Relaxed structures: Im-3m Fe(100) on Pm-3m SrTiO3(100)

2 cells of Fe(100) on 1 of SrTiO3(100), with [011] along [010]; the film is strained by −3.4% and −3.4% in the plane and +3.7% along its normal. The learned potential PET-MAD placed the film on the substrate, for up to three pairs of terminations. DFT then relaxed up to 6 Å on each side of the interface, with the rest of the substrate held and the rest of the film rigid, and the same atoms of each slab alone.

The interface (Fe18O15Sr5Ti5), relaxed in r2SCAN+rVV10:
43
Lattice="3.902 0 0 0 3.902 0 0 0 44.8" pbc="T T F"
O 1.948 1.948 6.758
Sr 0.004 0.002 6.967
O 3.901 1.949 8.704
Ti 1.952 1.952 8.659
O 1.95 3.9 8.703
Sr 0.002 0.001 10.712
O 1.95 1.949 10.67
O 1.951 0 12.605
O 0 1.951 12.605
Ti 1.951 1.951 12.605
Sr 0 0 14.556
O 1.951 1.951 14.556
O 1.951 0 16.507
O 0 1.951 16.507
Ti 1.951 1.951 16.507
Sr 0 0 18.458
O 1.951 1.951 18.458
O 1.953 0 20.408
O 0.001 1.95 20.408
Ti 1.948 1.952 20.404
Sr 3.9 0.001 22.341
O 1.952 1.951 22.348
O 1.951 0.001 24.29
O 0 1.952 24.29
Ti 1.951 1.952 24.287
Fe 1.95 0.002 26.229
Fe 3.901 1.954 26.229
Fe 1.95 1.954 27.68
Fe 3.901 0.003 27.755
Fe 1.95 0.003 29.183
Fe 3.901 1.954 29.183
Fe 3.901 0.003 30.685
Fe 1.95 1.954 30.689
Fe 1.95 0.003 32.161
Fe 3.901 1.954 32.161
Fe 3.901 0.003 33.642
Fe 1.95 1.954 33.642
Fe 1.95 0.003 35.122
Fe 3.901 1.954 35.122
Fe 3.901 0.003 36.602
Fe 1.95 1.954 36.602
Fe 1.95 0.003 38.082
Fe 3.901 1.954 38.082

The strained slab of Im-3m Fe(100) alone (Fe18), relaxed in r2SCAN+rVV10:
18
Lattice="3.902 0 0 0 3.902 0 0 0 25.6" pbc="T T F"
Fe 1.949 0.004 6.865
Fe 3.9 1.955 6.865
Fe 3.9 0.005 8.328
Fe 1.949 1.956 8.328
Fe 1.949 0.005 9.825
Fe 3.9 1.956 9.825
Fe 3.9 0.005 11.319
Fe 1.949 1.956 11.319
Fe 1.949 0.005 12.8
Fe 3.9 1.956 12.8
Fe 3.9 0.005 14.28
Fe 1.949 1.956 14.28
Fe 1.949 0.005 15.76
Fe 3.9 1.956 15.76
Fe 3.9 0.005 17.241
Fe 1.949 1.956 17.241
Fe 1.949 0.005 18.721
Fe 3.9 1.956 18.721
